Relaxed point defects in LaLu3Cr6O24 (C2)

Each is one defect in a periodic cell, named by the atoms that it adds and removes. Nearby atoms may have rearranged, and its site needn't be the most stable one. Unless it was free, the lattice is the bulk crystal's, which may come from another functional.

One interstitial Ag atom (AgCr18La3Lu9O72, net moment 0.7 μB), relaxed in r2SCAN with the lattice free:
103
Lattice="-0.0234 0 9.9813 9.3516 0 4.9688 0.0351 15.2713 -14.9719" pbc="T T T"
O 1.022 14.35 -10.941
O 5.335 14.352 -9.046
O 0.506 11.881 -8.376
O 2.593 13.689 -8.399
O 8.823 13.713 -8.395
Cr 1.581 12.805 -7.496
Cr 7.812 12.829 -7.502
Lu 4.669 12.911 -7.532
O 2.655 11.881 -6.615
O 8.888 11.918 -6.613
O 0.568 13.689 -6.592
O 6.753 13.717 -6.606
O 4.02 14.353 -5.958
O 0.941 9.471 -5.922
O 5.194 11.32 -5.939
La 3.138 10.048 -5.003
Cr 0.014 10.399 -4.987
Cr 6.256 10.426 -5.011
O 5.331 9.497 -4.073
O 1.076 11.298 -4.061
O 7.319 11.32 -4.083
O 2.14 14.35 -4.05
O 8.493 14.353 -4.064
O 0.642 6.462 -3.47
O 2.506 8.372 -3.433
O 8.745 8.378 -3.444
O 3.625 11.918 -3.41
O 5.76 13.717 -3.416
Cr 1.569 7.413 -2.505
Cr 7.808 7.415 -2.52
Cr 4.701 12.829 -2.52
Lu 1.569 12.9 -2.505
Lu 7.843 12.911 -2.49
O 8.735 6.46 -1.558
O 0.632 8.372 -1.577
O 6.871 8.369 -1.588
O 5.753 11.897 -1.631
O 3.69 13.713 -1.627
O 2.496 6.462 -1.54
O 4.054 9.474 -0.96
O 7.178 14.352 -0.976
O 1.053 3.979 -0.945
O 5.226 5.771 -0.89
O 2.061 11.298 -0.949
O 8.299 11.293 -0.947
Cr 0 4.897 -0.013
Cr 6.245 4.872 -0.02
Lu 3.127 5.046 -0.012
La -0.001 10.048 -0.007
La 6.245 10.046 -0.02
Cr 3.124 10.399 -0.023
O 7.263 5.771 0.849
O 5.193 3.959 0.918
O 1.017 5.79 0.861
O 2.196 9.471 0.912
O 8.435 9.474 0.919
O 4.19 11.293 0.906
O 8.853 3.454 1.521
O 3.755 6.46 1.517
O 5.619 8.369 1.547
O 0.543 1.68 1.609
O 2.619 3.485 1.555
O 6.736 11.897 1.59
Lu 4.648 2.442 2.504
Cr 1.557 2.58 2.486
Cr 7.793 2.561 2.465
Cr 4.681 7.415 2.479
O 8.808 1.663 3.33
O 2.571 1.68 3.362
O 0.495 3.485 3.417
O 6.755 3.478 3.403
O 5.608 6.469 3.448
O 3.745 8.378 3.403
O 5.306 0.99 4.015
O 7.158 9.497 4.032
O 4.18 3.986 4.052
O 2.098 5.79 4.11
O 8.339 5.796 4.084
Cr 0.067 0.031 4.985
Cr 6.233 0.034 4.97
Cr 3.115 4.897 4.984
Lu 6.233 5.044 4.97
O 0.981 0.987 5.936
O 7.16 0.99 5.925
O 2.061 3.979 5.917
O 8.286 3.986 5.889
O 4.127 5.796 5.856
O 5.711 3.478 6.538
O 6.858 6.469 6.493
O 3.658 1.663 6.61
Lu 7.818 2.442 7.436
Lu 1.545 2.452 7.476
Cr 4.673 2.561 7.476
O 5.732 1.654 8.343
O 3.613 3.454 8.419
O 2.11 0.987 9.017
O 8.46 0.981 9.001
O 7.273 3.959 9.022
Cr 3.024 0.031 9.968
Ag 6.221 0.062 9.961
Lu 9.339 5.046 9.953
O 3.983 0.981 10.921
O 6.711 1.654 11.579
